Relaxed structures from a DFT study of P2 adsorbed on Al/Sc-terminated Al3Sc(111)

They can include metastable forms and reference structures, such as a clean host or a free molecule. Learned potentials proposed many of the starting structures, and made any amorphous part.

A slab (Al48P2Sc16), relaxed in rev-vdW-DF2 with the first 32 atoms held:
66
Lattice="11.5808 0 0 -5.7904 10.0292 0 0 0 22.5" pbc="T T F"
Sc 0 0 6
Al 2.895 0 6
Sc 5.79 0 6
Al 8.686 0 6
Al -1.448 2.507 6
Al 1.448 2.507 6
Al 4.343 2.507 6
Al 7.238 2.507 6
Sc -2.895 5.015 6
Al 0 5.015 6
Sc 2.895 5.015 6
Al 5.79 5.015 6
Al -4.343 7.522 6
Al -1.448 7.522 6
Al 1.448 7.522 6
Al 4.343 7.522 6
Al 1.448 0.836 8.364
Al 4.343 0.836 8.364
Al 7.238 0.836 8.364
Al 10.133 0.836 8.364
Sc 0 3.343 8.364
Al 2.895 3.343 8.364
Sc 5.79 3.343 8.364
Al 8.686 3.343 8.364
Al -1.448 5.85 8.364
Al 1.448 5.85 8.364
Al 4.343 5.85 8.364
Al 7.238 5.85 8.364
Sc -2.895 8.358 8.364
Al 0 8.358 8.364
Sc 2.895 8.358 8.364
Al 5.79 8.358 8.364
Sc 2.884 1.668 10.728
Sc 8.669 1.675 10.738
Sc 0.003 6.694 10.74
Al 2.91 6.721 10.746
Sc 5.781 6.679 10.74
Al 1.48 9.197 10.747
Al -0.006 1.717 10.768
Al 5.771 1.702 10.773
Al -1.431 4.163 10.758
Al 1.435 4.171 10.761
Al 4.351 4.153 10.765
Al 7.201 4.163 10.764
Al -2.904 6.717 10.764
Al -4.309 9.174 10.765
Al -1.466 9.19 10.767
Al 4.322 9.187 10.761
Sc 0.067 0.039 13.046
Sc 8.67 5.01 13.053
Sc 2.893 5.072 13.115
Al 1.312 7.444 13.07
Sc 0.053 9.999 13.12
Al 8.825 0.106 13.228
Al 7.194 2.554 13.184
Al -0.057 4.938 13.188
Al 5.799 4.945 13.176
Al -1.544 7.514 13.188
Al 4.504 7.59 13.23
Al 2.924 0 13.288
Al -1.399 2.526 13.284
Al 1.463 2.532 13.287
Al 4.363 2.52 13.278
Al -4.299 7.571 13.27
P 2.851 7.006 14.908
P 1.713 8.989 14.902

A slab (Al48P2Sc16), relaxed in rev-vdW-DF2 with the first 32 atoms held:
66
Lattice="11.5808 0 0 -5.7904 10.0292 0 0 0 22.5" pbc="T T F"
Sc 0 0 6
Al 2.895 0 6
Sc 5.79 0 6
Al 8.686 0 6
Al -1.448 2.507 6
Al 1.448 2.507 6
Al 4.343 2.507 6
Al 7.238 2.507 6
Sc -2.895 5.015 6
Al 0 5.015 6
Sc 2.895 5.015 6
Al 5.79 5.015 6
Al -4.343 7.522 6
Al -1.448 7.522 6
Al 1.448 7.522 6
Al 4.343 7.522 6
Al 1.448 0.836 8.364
Al 4.343 0.836 8.364
Al 7.238 0.836 8.364
Al 10.133 0.836 8.364
Sc 0 3.343 8.364
Al 2.895 3.343 8.364
Sc 5.79 3.343 8.364
Al 8.686 3.343 8.364
Al -1.448 5.85 8.364
Al 1.448 5.85 8.364
Al 4.343 5.85 8.364
Al 7.238 5.85 8.364
Sc -2.895 8.358 8.364
Al 0 8.358 8.364
Sc 2.895 8.358 8.364
Al 5.79 8.358 8.364
Al 0.005 1.679 10.726
Sc 2.88 1.669 10.728
Al 5.773 1.674 10.748
Sc 8.695 1.666 10.725
Al 7.227 4.193 10.748
Sc -0.006 6.69 10.691
Sc 5.785 6.7 10.727
Al 4.339 9.185 10.726
Al -1.435 4.16 10.808
Al 1.403 4.164 10.759
Al 4.348 4.176 10.755
Al -2.894 6.704 10.801
Al 2.886 6.733 10.759
Al -4.3 9.169 10.756
Al -1.462 9.184 10.801
Al 1.471 9.192 10.808
Al 7.068 2.605 13.048
Sc 2.852 5.039 13.043
Sc -5.779 10.023 13.02
Sc 5.808 0.061 13.165
Al 1.392 2.525 13.239
Al 4.274 2.577 13.194
Al -0.019 5.028 13.196
Al 5.696 5.039 13.194
Sc 8.641 4.969 13.165
Al 1.427 7.532 13.196
Al 4.3 7.561 13.239
Al -1.387 2.478 13.254
Al -4.327 7.55 13.255
Al -1.467 7.533 13.267
Al -2.911 10.001 13.255
Al 2.951 9.992 13.254
P 7.396 1.122 14.979
P 8.516 3.063 14.979
